Relaxed surfaces of Pd2AgAl (P4/mmm)

Miller indices refer to the conventional cell with roughly a = 3.0 Å, c = 7.1 Å. A slab's termination, or an adsorbate's site, needn't be the most stable one. Unless it was free, the lattice is the bulk crystal's, which may come from another functional.

A (001) slab (2 Ag, 2 Al and 4 Pd atoms), relaxed in r2SCAN with the first 5 atoms held:
8
Lattice="2.9225 0 0 0 2.9225 0 0 0 26.5056" pbc="T T F"
Ag 1.461 1.461 5.992
Pd 0 0 7.949
Al 1.461 1.461 9.476
Pd 0 0 11.004
Ag 1.461 1.461 13.001
Pd 0 0 14.993
Al 1.461 1.461 16.571
Pd 0 0 18.049

A (001) slab with O added as an adsorbate (8 Ag, 8 Al, 1 O and 16 Pd atoms), relaxed in r2SCAN with the first 20 atoms held:
33
Lattice="5.8449 0 0 0 5.8449 0 0 0 26.5056" pbc="T T F"
Ag 1.461 1.461 5.992
Ag 4.384 1.461 5.992
Ag 1.461 4.384 5.992
Ag 4.384 4.384 5.992
Pd 0 0 7.949
Pd 2.922 0 7.949
Pd 0 2.922 7.949
Pd 2.922 2.922 7.949
Al 1.461 1.461 9.476
Al 4.384 1.461 9.476
Al 1.461 4.384 9.476
Al 4.384 4.384 9.476
Pd 0 0 11.004
Pd 2.922 0 11.004
Pd 0 2.922 11.004
Pd 2.922 2.922 11.004
Ag 1.461 1.461 13.001
Ag 4.384 1.461 13.001
Ag 1.461 4.384 13.001
Ag 4.384 4.384 13.001
Pd 2.94 2.94 15.005
Pd 5.827 2.94 15.005
Pd 2.94 5.827 15.005
Pd 5.827 5.827 15.005
Al 1.461 1.461 16.497
Al 4.384 1.461 16.551
Al 1.461 4.384 16.551
Al 4.384 4.384 16.583
Pd 0.079 0.079 18.08
Pd 2.843 0.079 18.08
Pd 0.079 2.843 18.08
Pd 2.843 2.843 18.08
O 4.384 4.384 18.422

A (001) slab with O added as an adsorbate (8 Ag, 8 Al, 1 O and 16 Pd atoms), relaxed in r2SCAN with the first 24 atoms held:
33
Lattice="5.8449 0 0 0 5.8449 0 0 0 26.5056" pbc="T T F"
Pd 0 0 5.953
Pd 2.922 0 5.953
Pd 0 2.922 5.953
Pd 2.922 2.922 5.953
Al 1.461 1.461 7.431
Al 4.384 1.461 7.431
Al 1.461 4.384 7.431
Al 4.384 4.384 7.431
Pd 0 0 9.007
Pd 2.922 0 9.007
Pd 0 2.922 9.007
Pd 2.922 2.922 9.007
Ag 1.461 1.461 11.004
Ag 4.384 1.461 11.004
Ag 1.461 4.384 11.004
Ag 4.384 4.384 11.004
Pd 0 0 13.001
Pd 2.922 0 13.001
Pd 0 2.922 13.001
Pd 2.922 2.922 13.001
Al 1.461 1.461 14.53
Al 4.384 1.461 14.53
Al 1.461 4.384 14.53
Al 4.384 4.384 14.53
Pd 0 0 16.019
Pd 2.922 0 16.029
Pd 0 2.922 16.029
Pd 2.922 2.922 16.081
Ag 1.495 1.495 18.043
Ag 4.35 1.495 18.043
Ag 1.495 4.35 18.043
Ag 4.35 4.35 18.043
O 0 0 18.754

A (001) slab with OH added as an adsorbate (8 Ag, 8 Al, 1 H, 1 O and 16 Pd atoms), relaxed in r2SCAN with the first 24 atoms held:
34
Lattice="5.8449 0 0 0 5.8449 0 0 0 26.5056" pbc="T T F"
Pd 0 0 5.953
Pd 2.922 0 5.953
Pd 0 2.922 5.953
Pd 2.922 2.922 5.953
Al 1.461 1.461 7.431
Al 4.384 1.461 7.431
Al 1.461 4.384 7.431
Al 4.384 4.384 7.431
Pd 0 0 9.007
Pd 2.922 0 9.007
Pd 0 2.922 9.007
Pd 2.922 2.922 9.007
Ag 1.461 1.461 11.004
Ag 4.384 1.461 11.004
Ag 1.461 4.384 11.004
Ag 4.384 4.384 11.004
Pd 0 0 13.001
Pd 2.922 0 13.001
Pd 0 2.922 13.001
Pd 2.922 2.922 13.001
Al 1.461 1.461 14.53
Al 4.384 1.461 14.53
Al 1.461 4.384 14.53
Al 4.384 4.384 14.53
Pd 0 0 16.045
Pd 2.922 0 16.01
Pd 2.922 2.922 16.045
Pd 0 2.922 16.087
Ag 1.44 1.483 18.038
Ag 4.405 1.483 18.039
Ag 1.44 4.362 18.038
Ag 4.405 4.362 18.039
O 2.925 0 19.259
H 2.927 0 20.225

A (001) slab with OH added as an adsorbate (8 Ag, 8 Al, 1 H, 1 O and 16 Pd atoms), relaxed in r2SCAN with the first 20 atoms held:
34
Lattice="5.8449 0 0 0 5.8449 0 0 0 26.5056" pbc="T T F"
Ag 1.461 1.461 5.992
Ag 4.384 1.461 5.992
Ag 1.461 4.384 5.992
Ag 4.384 4.384 5.992
Pd 0 0 7.949
Pd 2.922 0 7.949
Pd 0 2.922 7.949
Pd 2.922 2.922 7.949
Al 1.461 1.461 9.476
Al 4.384 1.461 9.476
Al 1.461 4.384 9.476
Al 4.384 4.384 9.476
Pd 0 0 11.004
Pd 2.922 0 11.004
Pd 0 2.922 11.004
Pd 2.922 2.922 11.004
Ag 1.461 1.461 13.001
Ag 4.384 1.461 13.001
Ag 1.461 4.384 13.001
Ag 4.384 4.384 13.001
Pd 2.939 2.939 14.999
Pd 5.828 2.939 14.999
Pd 2.939 5.829 14.999
Pd 5.828 5.829 14.999
Al 1.461 1.461 16.424
Al 4.384 1.461 16.558
Al 1.461 4.384 16.558
Al 4.384 4.384 16.662
Pd 0.028 0.028 18.05
Pd 2.894 0.028 18.05
Pd 0.028 2.894 18.05
Pd 2.894 2.894 18.05
O 1.458 1.461 19.357
H 1.455 1.461 20.321
